Relaxed crystal structures

Ti5Si4 (P41212), relaxed in PBEsol:
{"group": "P4_12_12", "cell": {"a": 6.642, "c": 12.082}, "sites": [["Ti", "4a", 0.1703, 0.1703, 0], ["Ti", "8b", 0.0028, 0.3443, 0.2183], ["Ti", "8b", 0.0044, 0.8502, 0.122], ["Si", "8b", 0.0432, 0.302, 0.8136], ["Si", "8b", 0.142, 0.7945, 0.9224]]}

Hf5Si4 (P41212), relaxed in r2SCAN:
{"group": "P4_12_12", "cell": {"a": 7.036, "c": 12.838}, "sites": [["Hf", "4a", 0.1745, 0.1745, 0], ["Hf", "8b", 0.0007, 0.8533, 0.1235], ["Hf", "8b", 0.002, 0.6524, 0.7165], ["Si", "8b", 0.0484, 0.3016, 0.8132], ["Si", "8b", 0.1464, 0.7958, 0.9271]]}

V5Si4 (P41212), relaxed in r2SCAN:
{"group": "P4_12_12", "cell": {"a": 6.383, "c": 11.659}, "sites": [["V", "4a", 0.1654, 0.1654, 0], ["V", "8b", 0.0102, 0.8474, 0.1223], ["V", "8b", 0.0109, 0.3355, 0.2217], ["Si", "8b", 0.0383, 0.3058, 0.8143], ["Si", "8b", 0.137, 0.7928, 0.9188]]}

Zr5Si4 (P41212), relaxed in r2SCAN:
{"group": "P4_12_12", "cell": {"a": 7.14, "c": 13.063}, "sites": [["Zr", "4a", 0.1758, 0.1758, 0], ["Zr", "8b", 0.0009, 0.6485, 0.714], ["Zr", "8b", 0.0012, 0.855, 0.1233], ["Si", "8b", 0.052, 0.3, 0.8116], ["Si", "8b", 0.1479, 0.7951, 0.9279]]}

La5Si4 (P41212), relaxed in r2SCAN:
{"group": "P4_12_12", "cell": {"a": 8.048, "c": 15.755}, "sites": [["La", "4a", 0.1924, 0.1924, 0], ["La", "8b", 0.011, 0.6206, 0.697], ["La", "8b", 0.0225, 0.1261, 0.6255], ["Si", "8b", 0.0797, 0.2895, 0.809], ["Si", "8b", 0.1705, 0.8042, 0.9565]]}
